Relaxed structures from a DFT study of the reaction C4H9S* + H2O → BuSH + OH* at a full inhibitor layer of butanethiol (bound by BuSH → C4H9S* + ½ H2; 5.9 per nm²) on bare Mo(110)

They can include metastable forms and reference structures, such as a clean host or a free molecule. Learned potentials proposed many of the starting structures, and made any amorphous part.

A slab (C36H83Mo88OS9), relaxed in r2SCAN+rVV10 with the first 44 atoms held:
217
Lattice="12.9631 0 0 -6.1003 11.8623 0 0 0 30" pbc="T T F"
Mo 6.482 0 6
Mo 9.15 0.539 6
Mo 11.819 1.078 6
Mo 1.525 1.618 6
Mo 4.194 2.157 6
Mo 6.863 2.696 6
Mo 9.532 3.235 6
Mo -0.762 3.774 6
Mo 1.906 4.314 6
Mo 4.575 4.853 6
Mo 7.244 5.392 6
Mo -3.05 5.931 6
Mo -0.381 6.47 6
Mo 2.288 7.01 6
Mo 4.957 7.549 6
Mo 7.625 8.088 6
Mo -2.669 8.627 6
Mo 0 9.166 6
Mo 2.669 9.706 6
Mo 5.338 10.245 6
Mo -4.957 10.784 6
Mo -2.288 11.323 6
Mo 0 0 8.223
Mo 2.669 0.539 8.223
Mo 5.338 1.078 8.223
Mo 8.007 1.618 8.223
Mo 10.676 2.157 8.223
Mo 0.381 2.696 8.223
Mo 3.05 3.235 8.223
Mo 5.719 3.774 8.223
Mo 8.388 4.314 8.223
Mo -1.906 4.853 8.223
Mo 0.763 5.392 8.223
Mo 3.431 5.931 8.223
Mo 6.1 6.47 8.223
Mo 8.769 7.01 8.223
Mo -1.525 7.549 8.223
Mo 1.144 8.088 8.223
Mo 3.813 8.627 8.223
Mo 6.482 9.166 8.223
Mo -3.813 9.706 8.223
Mo -1.144 10.245 8.223
Mo 1.525 10.784 8.223
Mo 4.194 11.323 8.223
Mo 9.145 0.548 10.435
Mo 11.801 1.096 10.422
Mo 1.548 1.605 10.442
Mo 6.84 2.723 10.433
Mo 1.881 4.343 10.434
Mo 9.894 5.939 10.446
Mo -2.658 8.624 10.439
Mo 5.348 10.23 10.424
Mo -2.301 11.335 10.427
Mo 0.398 11.839 10.434
Mo 4.185 2.167 10.461
Mo 9.549 3.248 10.498
Mo -0.768 3.766 10.457
Mo 4.563 4.862 10.452
Mo 7.234 5.376 10.463
Mo -0.422 6.461 10.47
Mo 2.282 7.005 10.455
Mo 4.972 7.545 10.479
Mo 7.61 8.09 10.461
Mo 0.011 9.171 10.461
Mo 2.677 9.692 10.463
Mo -4.949 10.79 10.451
Mo 4.24 11.294 12.525
Mo 5.333 1.043 12.562
Mo 7.972 1.606 12.553
Mo 0.379 2.672 12.556
Mo 3.068 3.219 12.604
Mo 8.786 6.975 12.588
Mo -1.529 7.527 12.623
Mo 1.11 8.075 12.59
Mo 3.772 8.634 12.625
Mo -3.762 9.704 12.576
Mo -1.129 10.231 12.592
Mo -6.092 11.847 12.556
Mo 10.621 2.081 12.743
Mo 5.765 3.775 12.694
Mo 8.368 4.321 12.661
Mo 0.823 5.395 12.658
Mo 3.447 5.945 12.65
Mo 6.089 6.469 12.674
Mo 6.516 9.162 12.693
Mo 1.539 10.824 12.714
Mo 2.655 0.528 12.762
Mo -1.885 4.833 12.762
S 9.18 0.537 14.337
S 3.997 1.902 14.393
S -1.002 3.299 14.415
S 0.285 9.594 14.439
S -4.772 11.033 14.377
S -2.781 6.386 14.531
S 2.212 5.188 14.649
S 7.188 3.537 14.684
S 6.111 7.822 14.74
O 3.488 8.92 14.897
H 3.506 9.893 14.898
H 4.396 8.615 15.198
H -0.822 7.257 15.666
H 2.262 7.36 15.745
H -2.158 8.417 15.657
H 7.197 5.694 15.761
C -1.891 7.375 15.863
H 7.811 9.039 15.914
H 0.31 11.448 15.93
H 1.158 0.781 16.1
C 9.21 0.999 16.132
H 9.238 2.089 16.104
H 3.987 3.496 16.113
C 7.026 4.689 16.129
H -0.8 4.947 16.073
C 2.071 6.346 16.092
H 8.052 7.316 16.14
C 7.299 8.104 16.131
C 0.238 10.376 16.134
C 3.93 2.409 16.183
C -0.995 3.88 16.173
C -4.846 11.556 16.158
H 11.31 0.689 16.38
H 1.034 6.277 16.438
H 8.247 0.694 16.549
H 2.927 2.149 16.529
H 10.948 3.744 16.541
H 5.988 4.618 16.465
H -0.77 10.166 16.503
H -2.733 11.437 16.468
H 5.992 2.015 16.62
H 1.023 3.34 16.616
H 7.181 11.146 16.551
H 2.288 10.099 16.716
H 9.021 4.446 16.842
H 4.054 5.923 16.785
C 10.379 0.428 16.897
H 4.234 11.192 16.914
C -3.651 11.133 16.983
C 5.014 1.861 17.09
C 0.034 3.243 17.078
C 1.29 9.89 17.108
H -3.615 10.04 17.058
H 4.897 0.783 17.229
H -0.166 2.174 17.198
C 8.003 4.286 17.218
C 3.031 5.91 17.183
H 1.23 8.803 17.205
C -2.25 6.976 17.282
H 5.621 8.808 17.276
H 7.91 3.211 17.406
H -2.109 5.903 17.431
C 6.499 8.164 17.424
H 2.816 4.87 17.458
H -3.309 7.174 17.465
H 6.1 7.168 17.646
H -0.345 7.552 18.091
H -1.55 8.818 18.136
H 3.317 7.786 18.187
H 2.525 0.97 18.295
C 10.39 0.964 18.327
H 10.494 2.055 18.297
H 5.098 3.644 18.283
H 0.231 4.997 18.305
C -1.405 7.745 18.294
H 1.175 11.637 18.348
C 4.968 2.569 18.446
C 0.024 3.929 18.445
H 7.958 6.098 18.379
C 2.96 6.78 18.431
C -3.717 11.752 18.379
C 7.834 5.025 18.541
H 7.47 9.765 18.463
C 1.132 10.551 18.474
C 7.291 8.699 18.615
H 12.475 0.585 18.738
H 1.911 6.894 18.736
H 8.282 8.233 18.653
H 9.418 0.767 18.794
H -4.724 11.619 18.785
H 3.971 2.454 18.883
H -0.985 3.868 18.87
H 6.811 4.887 18.909
H 0.134 10.333 18.867
H 7.01 2.102 19.018
H 2.038 3.392 19.021
H -1.699 11.232 18.966
H 3.186 10.203 19.087
C 11.5 0.361 19.173
H 9.852 4.694 19.245
H 5.308 11.136 19.228
H 4.806 6.056 19.3
C 6.004 2.069 19.444
C 1.026 3.34 19.427
C -2.714 11.166 19.359
C 2.175 10.108 19.492
H 0.806 2.292 19.637
C 8.827 4.551 19.593
C 3.763 6.203 19.589
H -2.928 10.111 19.551
H 5.805 1.037 19.739
C -1.719 7.389 19.74
H 8.697 3.488 19.809
H 2.033 9.063 19.773
H 3.365 5.231 19.891
H -1.49 6.341 19.946
C 6.581 8.483 19.944
H 5.554 8.859 19.908
H -2.778 7.542 19.966
H 11.491 0.75 20.194
H 6.528 7.421 20.191
H 6.008 2.68 20.349
H -2.735 11.692 20.316
H 1.019 3.881 20.375
H -1.137 8.001 20.434
H 2.124 10.711 20.402
H 8.718 5.1 20.532
H 3.75 6.86 20.461
H 7.096 8.994 20.761

A slab (C36H83Mo88OS9), relaxed in r2SCAN+rVV10 with the first 44 atoms held:
217
Lattice="12.9631 0 0 -6.1003 11.8623 0 0 0 30" pbc="T T F"
Mo 6.482 0 6
Mo 9.15 0.539 6
Mo 11.819 1.078 6
Mo 1.525 1.618 6
Mo 4.194 2.157 6
Mo 6.863 2.696 6
Mo 9.532 3.235 6
Mo -0.762 3.774 6
Mo 1.906 4.314 6
Mo 4.575 4.853 6
Mo 7.244 5.392 6
Mo -3.05 5.931 6
Mo -0.381 6.47 6
Mo 2.288 7.01 6
Mo 4.957 7.549 6
Mo 7.625 8.088 6
Mo -2.669 8.627 6
Mo 0 9.166 6
Mo 2.669 9.706 6
Mo 5.338 10.245 6
Mo -4.957 10.784 6
Mo -2.288 11.323 6
Mo 0 0 8.223
Mo 2.669 0.539 8.223
Mo 5.338 1.078 8.223
Mo 8.007 1.618 8.223
Mo 10.676 2.157 8.223
Mo 0.381 2.696 8.223
Mo 3.05 3.235 8.223
Mo 5.719 3.774 8.223
Mo 8.388 4.314 8.223
Mo -1.906 4.853 8.223
Mo 0.763 5.392 8.223
Mo 3.431 5.931 8.223
Mo 6.1 6.47 8.223
Mo 8.769 7.01 8.223
Mo -1.525 7.549 8.223
Mo 1.144 8.088 8.223
Mo 3.813 8.627 8.223
Mo 6.482 9.166 8.223
Mo -3.813 9.706 8.223
Mo -1.144 10.245 8.223
Mo 1.525 10.784 8.223
Mo 4.194 11.323 8.223
Mo 9.144 0.545 10.436
Mo 11.801 1.095 10.422
Mo 1.549 1.607 10.449
Mo 6.837 2.725 10.429
Mo 1.883 4.34 10.435
Mo 9.896 5.937 10.446
Mo -2.658 8.621 10.438
Mo 5.353 10.228 10.419
Mo -2.3 11.333 10.43
Mo 0.399 11.837 10.433
Mo 4.183 2.167 10.465
Mo 9.55 3.248 10.496
Mo -0.767 3.763 10.456
Mo 4.559 4.861 10.455
Mo 7.235 5.377 10.459
Mo -0.423 6.461 10.467
Mo 2.283 7.008 10.456
Mo 4.975 7.548 10.478
Mo 7.612 8.087 10.463
Mo 0.009 9.171 10.458
Mo 2.677 9.694 10.463
Mo -4.95 10.787 10.45
Mo 7.964 1.617 12.549
Mo 4.247 11.29 12.528
Mo 5.331 1.045 12.563
Mo 0.373 2.667 12.558
Mo 3.068 3.221 12.637
Mo 0.822 5.391 12.645
Mo 3.449 5.958 12.644
Mo 8.788 6.971 12.589
Mo -1.528 7.521 12.621
Mo 1.11 8.078 12.584
Mo 3.784 8.661 12.626
Mo -3.763 9.693 12.573
Mo -1.124 10.227 12.593
Mo 6.864 11.841 12.554
Mo 10.615 2.074 12.741
Mo 5.767 3.785 12.68
Mo 8.368 4.32 12.659
Mo 6.091 6.47 12.671
Mo 6.515 9.156 12.71
Mo 1.541 10.831 12.723
Mo 2.647 0.512 12.758
Mo -1.878 4.822 12.766
S 9.154 0.513 14.313
S 3.987 1.844 14.396
S -1.024 3.272 14.418
S 0.288 9.583 14.445
S -4.785 11.01 14.372
S -2.773 6.369 14.53
S 2.228 5.093 14.604
S 7.176 3.538 14.681
S 6.059 7.8 14.744
O 3.501 8.998 14.878
H 2.647 8.579 15.06
H 4.242 8.438 15.243
H 7.36 5.69 15.749
H -0.79 7.14 15.69
H -2.06 8.374 15.654
H 1.968 7.149 15.877
C -1.855 7.321 15.868
H 7.67 9.092 15.942
H 0.301 11.401 15.979
H 1.257 0.783 16.077
C 9.172 0.908 16.117
H 9.149 1.998 16.135
H 4.113 3.467 16.077
C 7.081 4.709 16.118
H 8.051 7.39 16.112
C 7.238 8.114 16.136
C -4.814 11.556 16.148
C 3.977 2.39 16.173
C -1.075 3.763 16.204
H -0.975 4.846 16.163
C 1.999 6.095 16.155
C 0.236 10.325 16.16
H 11.284 0.672 16.337
H 6.033 4.741 16.43
H 8.227 0.543 16.526
H 2.963 2.21 16.539
H 1.006 5.836 16.536
H -0.769 10.101 16.526
H -2.711 11.332 16.454
H 6.014 1.889 16.604
H 0.983 3.344 16.617
H 10.885 3.522 16.563
H 7.193 11.208 16.551
H 4.058 5.937 16.734
H 2.29 10.039 16.716
H 4.264 11.121 16.821
C 10.369 0.356 16.852
H 9.029 4.292 16.869
H -3.658 9.976 17.039
C -3.641 11.07 16.969
C 5.032 1.795 17.083
C 0.004 3.165 17.079
C 1.296 9.826 17.118
H 4.856 0.728 17.242
H -0.12 2.081 17.153
C 7.995 4.226 17.229
C 3.067 5.785 17.183
H 1.221 8.737 17.212
C -2.265 6.953 17.281
H 5.537 8.673 17.325
H 7.804 3.165 17.422
H 3.003 4.724 17.444
H -2.222 5.87 17.432
H -3.306 7.242 17.447
C 6.462 8.091 17.444
H 6.145 7.065 17.661
H -0.33 7.381 18.114
H 5.245 3.588 18.242
H 3.215 7.657 18.223
H -1.444 8.729 18.162
H 2.621 0.894 18.292
C 10.37 0.852 18.298
H 10.433 1.946 18.298
C -1.376 7.646 18.309
C 5.03 2.53 18.425
H 0.062 4.876 18.382
H 8.071 6.051 18.37
H 1.214 11.553 18.387
C -3.677 11.684 18.368
C -0.041 3.788 18.475
C 7.875 4.99 18.543
C 2.941 6.622 18.45
H 7.381 9.738 18.455
C 1.157 10.465 18.497
H 8.255 8.24 18.647
C 7.247 8.666 18.621
H 12.469 0.534 18.696
H 9.409 0.609 18.763
H 1.891 6.646 18.77
H -4.691 11.599 18.772
H 4.021 2.501 18.852
H -1.03 3.615 18.915
H 6.846 4.925 18.913
H 0.16 10.256 18.895
H 7.027 1.934 19.031
H 2.026 3.405 18.986
H -1.687 11.073 18.958
C 11.502 0.268 19.127
H 3.21 10.071 19.085
H 5.347 11.039 19.155
H 9.868 4.538 19.253
H 4.85 6.025 19.278
C -2.707 11.04 19.344
C 6.015 1.971 19.442
C 1.032 3.254 19.412
H -2.963 9.991 19.512
C 2.201 9.991 19.499
H 0.907 2.184 19.591
C 8.835 4.461 19.6
C 3.804 6.092 19.586
H 5.743 0.957 19.74
C -1.73 7.299 19.748
H 8.64 3.409 19.82
H 2.04 8.946 19.77
H 3.483 5.091 19.884
H -1.559 6.239 19.95
H 5.529 8.777 19.944
H -2.783 7.504 19.959
C 6.568 8.435 19.963
H 11.483 0.632 20.156
H 6.555 7.373 20.217
H 6.045 2.589 20.342
H -2.714 11.547 20.311
H 1.005 3.761 20.379
H 2.17 10.583 20.416
H 8.759 5.02 20.535
H 3.76 6.737 20.466
H -1.13 7.876 20.456
H 7.081 8.967 20.767

A slab (C36H81Mo88S9), relaxed in r2SCAN+rVV10 with the first 44 atoms held:
214
Lattice="12.9631 0 0 -6.1003 11.8623 0 0 0 30" pbc="T T F"
Mo 6.482 0 6
Mo 9.15 0.539 6
Mo 11.819 1.078 6
Mo 1.525 1.618 6
Mo 4.194 2.157 6
Mo 6.863 2.696 6
Mo 9.532 3.235 6
Mo -0.762 3.774 6
Mo 1.906 4.314 6
Mo 4.575 4.853 6
Mo 7.244 5.392 6
Mo -3.05 5.931 6
Mo -0.381 6.47 6
Mo 2.288 7.01 6
Mo 4.957 7.549 6
Mo 7.625 8.088 6
Mo -2.669 8.627 6
Mo 0 9.166 6
Mo 2.669 9.706 6
Mo 5.338 10.245 6
Mo -4.957 10.784 6
Mo -2.288 11.323 6
Mo 0 0 8.223
Mo 2.669 0.539 8.223
Mo 5.338 1.078 8.223
Mo 8.007 1.618 8.223
Mo 10.676 2.157 8.223
Mo 0.381 2.696 8.223
Mo 3.05 3.235 8.223
Mo 5.719 3.774 8.223
Mo 8.388 4.314 8.223
Mo -1.906 4.853 8.223
Mo 0.763 5.392 8.223
Mo 3.431 5.931 8.223
Mo 6.1 6.47 8.223
Mo 8.769 7.01 8.223
Mo -1.525 7.549 8.223
Mo 1.144 8.088 8.223
Mo 3.813 8.627 8.223
Mo 6.482 9.166 8.223
Mo -3.813 9.706 8.223
Mo -1.144 10.245 8.223
Mo 1.525 10.784 8.223
Mo 4.194 11.323 8.223
Mo 11.795 1.098 10.421
Mo 1.541 1.606 10.443
Mo 6.839 2.72 10.437
Mo 1.885 4.343 10.442
Mo -3.059 5.955 10.437
Mo 7.611 8.097 10.445
Mo 2.654 9.713 10.427
Mo 5.348 10.227 10.443
Mo -2.304 11.338 10.422
Mo 0.394 11.843 10.435
Mo 9.149 0.539 10.452
Mo 4.183 2.16 10.462
Mo 9.541 3.236 10.473
Mo -0.774 3.776 10.468
Mo 4.565 4.851 10.453
Mo 7.24 5.385 10.461
Mo -0.4 6.475 10.458
Mo 2.289 6.997 10.46
Mo 4.97 7.542 10.468
Mo -2.659 8.618 10.451
Mo 0.013 9.163 10.461
Mo -4.947 10.785 10.452
Mo 6.859 11.857 12.548
Mo 5.338 1.041 12.574
Mo 7.981 1.592 12.552
Mo 0.38 2.666 12.574
Mo 3.072 3.204 12.591
Mo 8.382 4.334 12.642
Mo -1.879 4.819 12.62
Mo 6.106 6.469 12.597
Mo 8.81 6.975 12.616
Mo 1.161 8.079 12.59
Mo 3.834 8.602 12.58
Mo -3.778 9.687 12.561
Mo -1.122 10.236 12.568
Mo 4.214 11.282 12.562
Mo 5.758 3.766 12.695
Mo 0.826 5.377 12.672
Mo 3.428 5.919 12.684
Mo -1.514 7.528 12.701
Mo 6.51 9.178 12.726
Mo 1.544 10.789 12.739
Mo 2.641 0.502 12.772
Mo 10.629 2.096 12.762
S 9.187 0.624 14.381
S 3.988 1.918 14.397
S -1.031 3.418 14.399
S 0.196 9.527 14.441
S -4.881 10.962 14.395
S 5.182 8.013 14.475
S -2.828 6.69 14.637
S 7.162 3.816 14.714
S 2.189 5.254 14.705
H 7.358 6.115 15.519
H 2.33 7.521 15.598
H -2.64 8.914 15.603
H 5.148 10.035 15.737
H 0.139 11.449 15.826
H 1.027 0.884 15.924
H 3.986 3.584 16.047
C 7.078 5.165 15.982
C 2.088 6.547 16.031
C -2.894 7.936 16.019
H 8.942 2.252 16.063
H -1.175 4.989 16.134
C 5.061 8.993 16.059
C 0.07 10.389 16.088
C -5.062 11.669 16.111
C 9.021 1.167 16.151
C 3.917 2.5 16.16
C -1.159 3.899 16.185
H 6.033 5.229 16.305
H -3.939 7.957 16.342
H 1.044 6.565 16.362
H 4.039 8.827 16.411
H -0.947 10.189 16.434
H 6.906 11.367 16.445
H 8.049 0.79 16.477
H 2.91 2.263 16.511
H 10.822 3.561 16.521
H 11.104 1.013 16.639
H 5.973 2.099 16.604
H 0.924 3.598 16.589
H 7.087 8.788 16.719
H 2.107 10.145 16.711
H -3.001 11.482 16.663
H 9.033 4.794 16.753
H 4.059 6.222 16.803
H -0.933 7.543 16.785
C 10.136 0.749 17.083
C 4.996 1.98 17.087
C -0.038 3.415 17.081
C 8.002 4.79 17.129
C -1.97 7.505 17.143
C 6.078 8.615 17.112
C 1.101 9.974 17.113
C -3.986 11.272 17.097
H -0.115 2.336 17.246
C 3.024 6.149 17.16
H 4.036 11.524 17.211
H 4.86 0.911 17.281
H 6.007 7.544 17.323
H 1.021 8.899 17.304
H -4.025 10.194 17.276
H 7.787 3.761 17.441
H 2.862 5.091 17.4
H -2.172 6.456 17.39
H 8.132 6.733 18.047
H 1.998 1.243 18.207
H 5.115 3.828 18.169
H 0.021 5.231 18.22
H 3.003 8.03 18.206
H -1.953 9.395 18.174
H 5.944 10.48 18.17
H 0.978 11.822 18.198
H 9.982 2.523 18.287
C 7.9 5.705 18.342
C 1.944 0.169 18.412
C 9.972 1.438 18.439
C 4.966 2.766 18.399
C -0.087 4.158 18.418
C 2.853 6.97 18.431
C -2.113 8.34 18.41
C 5.874 9.412 18.398
C 0.918 10.752 18.415
H 6.863 5.716 18.699
H 8.98 1.202 18.841
H 3.966 2.69 18.842
H 1.818 6.878 18.78
H -3.146 8.264 18.77
H 4.853 9.248 18.761
H -0.096 10.581 18.794
H -5.165 11.849 18.8
H -1.079 4.031 18.868
H 7.01 2.357 18.995
H 1.977 3.792 18.969
H 12.036 1.242 19.07
H 9.864 5.251 19.137
H 2.951 10.52 19.13
H -2.115 11.792 19.109
H 4.845 6.638 19.212
H -0.119 7.988 19.178
H 7.892 9.219 19.16
C 6.003 2.316 19.418
C 0.979 3.713 19.409
C 11.033 1.055 19.46
C 8.824 5.274 19.474
C 3.807 6.542 19.538
C -1.156 7.909 19.512
C 6.866 9.066 19.499
C 1.929 10.394 19.495
C -3.135 11.668 19.481
H 5.823 1.29 19.745
H 0.833 2.675 19.714
H 4.871 11.859 19.722
H 8.57 4.271 19.827
H 3.644 5.497 19.814
H -1.332 6.87 19.802
H 6.772 8.021 19.805
H 1.818 9.356 19.816
H -3.245 10.631 19.803
H 5.989 2.956 20.304
H 0.965 4.33 20.31
H 8.766 5.955 20.326
H 2.856 0.442 20.363
H 10.923 1.633 20.381
H 3.684 7.151 20.437
H -1.265 8.53 20.405
H 6.713 9.689 20.383
H 1.811 11.031 20.375

A slab (C32H73Mo88OS8), relaxed in r2SCAN+rVV10 with the first 44 atoms held:
202
Lattice="12.9631 0 0 -6.1003 11.8623 0 0 0 30" pbc="T T F"
Mo 6.482 0 6
Mo 9.15 0.539 6
Mo 11.819 1.078 6
Mo 1.525 1.618 6
Mo 4.194 2.157 6
Mo 6.863 2.696 6
Mo 9.532 3.235 6
Mo -0.762 3.774 6
Mo 1.906 4.314 6
Mo 4.575 4.853 6
Mo 7.244 5.392 6
Mo -3.05 5.931 6
Mo -0.381 6.47 6
Mo 2.288 7.01 6
Mo 4.957 7.549 6
Mo 7.625 8.088 6
Mo -2.669 8.627 6
Mo 0 9.166 6
Mo 2.669 9.706 6
Mo 5.338 10.245 6
Mo -4.957 10.784 6
Mo -2.288 11.323 6
Mo 0 0 8.223
Mo 2.669 0.539 8.223
Mo 5.338 1.078 8.223
Mo 8.007 1.618 8.223
Mo 10.676 2.157 8.223
Mo 0.381 2.696 8.223
Mo 3.05 3.235 8.223
Mo 5.719 3.774 8.223
Mo 8.388 4.314 8.223
Mo -1.906 4.853 8.223
Mo 0.763 5.392 8.223
Mo 3.431 5.931 8.223
Mo 6.1 6.47 8.223
Mo 8.769 7.01 8.223
Mo -1.525 7.549 8.223
Mo 1.144 8.088 8.223
Mo 3.813 8.627 8.223
Mo 6.482 9.166 8.223
Mo -3.813 9.706 8.223
Mo -1.144 10.245 8.223
Mo 1.525 10.784 8.223
Mo 4.194 11.323 8.223
Mo 11.809 1.106 10.395
Mo 1.543 1.604 10.449
Mo 1.889 4.344 10.435
Mo 4.572 4.844 10.444
Mo -3.059 5.953 10.436
Mo -0.406 6.477 10.446
Mo 7.603 8.096 10.44
Mo -2.668 8.615 10.444
Mo -2.31 11.337 10.424
Mo 0.379 11.847 10.413
Mo 9.141 0.528 10.481
Mo 4.183 2.16 10.46
Mo 6.869 2.685 10.485
Mo 9.543 3.247 10.46
Mo -0.762 3.791 10.459
Mo 7.234 5.374 10.463
Mo 2.295 6.999 10.473
Mo 4.971 7.54 10.473
Mo 0.003 9.161 10.451
Mo 2.65 9.708 10.453
Mo 5.316 10.236 10.494
Mo -4.954 10.786 10.451
Mo -3.788 9.681 12.549
Mo 12.928 0 12.571
Mo 5.351 1.002 12.566
Mo 7.989 1.595 12.626
Mo 10.639 2.092 12.637
Mo 0.396 2.679 12.57
Mo 3.082 3.195 12.591
Mo 8.409 4.327 12.63
Mo -1.863 4.822 12.634
Mo 6.099 6.455 12.592
Mo 8.799 6.959 12.607
Mo 1.096 8.006 12.576
Mo -1.129 10.209 12.555
Mo 4.262 11.388 12.6
Mo 5.747 3.74 12.692
Mo 0.833 5.375 12.673
Mo 3.431 5.918 12.68
Mo -1.534 7.51 12.69
Mo 3.821 8.58 12.689
Mo 6.534 9.177 12.726
Mo 1.507 10.776 12.714
Mo 2.644 0.493 12.775
O 3.178 10.274 14.008
S 4.001 1.885 14.385
S -1.114 3.29 14.381
S 0.18 9.509 14.438
S -4.879 10.939 14.382
S 5.301 7.969 14.501
S 7.249 3.507 14.612
S -2.835 6.633 14.621
S 2.19 5.199 14.695
H 3.19 10.267 14.97
H 7.305 5.737 15.537
H 2.312 7.454 15.62
H -2.656 8.859 15.583
H 0.276 11.501 15.741
H 5.192 9.969 15.834
H 1.028 0.835 15.931
H 3.996 3.549 16.038
C 7.158 4.755 15.994
C 2.094 6.47 16.046
C -2.857 7.875 16.013
C 0.156 10.458 16.046
C 3.916 2.466 16.149
C 5.12 8.91 16.106
C -5.066 11.62 16.108
C -1.377 3.525 16.203
H -1.665 4.576 16.267
H 6.13 4.696 16.367
H 1.056 6.466 16.393
H -3.884 7.861 16.391
H -0.859 10.325 16.432
H 6.899 11.32 16.437
H 2.9 2.241 16.485
H 10.729 2.908 16.475
H 0.751 3.558 16.527
H 4.107 8.692 16.46
H 5.965 2.061 16.639
H 9.172 4.628 16.674
H -0.847 7.577 16.691
H 2.201 10.142 16.651
H -3.006 11.411 16.655
H 4.084 6.172 16.79
H 7.149 8.75 16.759
C 4.975 1.934 17.093
C -0.154 3.241 17.058
C 8.17 4.48 17.085
C -1.865 7.486 17.091
C 6.148 8.529 17.146
C 1.189 10.039 17.067
C -3.993 11.211 17.092
H -0.064 2.166 17.235
C 3.053 6.072 17.155
H 4.842 0.862 17.262
H -2.005 6.428 17.343
H 6.112 7.448 17.314
H 1.07 8.979 17.315
H -4.039 10.134 17.274
H 8.109 3.429 17.394
H 2.914 5.007 17.374
H 7.271 0.088 18.033
H 8.075 6.43 17.979
H -1.887 9.376 18.121
H 2.033 1.186 18.197
H 5.013 3.765 18.212
H -0.252 5.057 18.194
H 2.996 7.929 18.248
C 7.976 5.387 18.296
H 5.94 10.345 18.286
C 1.092 10.898 18.324
C 1.952 0.115 18.406
C 4.906 2.694 18.42
C -0.252 3.98 18.394
C 2.871 6.86 18.446
C -2.008 8.316 18.362
C 5.919 9.264 18.466
H 6.95 5.277 18.671
H -3.031 8.206 18.74
H 1.84 6.734 18.797
H 4.913 9.037 18.832
H 0.093 10.776 18.76
H -5.163 11.824 18.793
H 3.906 2.571 18.853
H -1.217 3.756 18.863
H 1.849 3.796 18.896
H 6.962 2.374 19.032
H 3.155 10.703 18.955
H 9.992 5.244 19.073
H 0.01 8.048 19.108
H -2.113 11.698 19.102
H 4.875 6.523 19.202
H 7.956 9.121 19.188
C 5.954 2.271 19.439
C 0.872 3.641 19.362
C 8.965 5.103 19.417
C 2.151 10.575 19.368
C 3.839 6.421 19.536
C -1.019 7.924 19.451
C 6.943 8.899 19.531
C -3.135 11.592 19.475
H 5.823 1.229 19.738
H 0.818 2.598 19.681
H -1.147 6.878 19.743
H 2.064 9.544 19.719
H 8.874 4.072 19.771
H 3.682 5.371 19.798
H 6.902 7.833 19.767
H -3.264 10.555 19.793
H 2.063 11.232 20.236
H 5.895 2.886 20.34
H 0.829 4.266 20.257
H 8.807 5.765 20.272
H -1.146 8.538 20.346
H 2.868 0.365 20.358
H 3.723 7.015 20.446
H 6.776 9.455 20.456
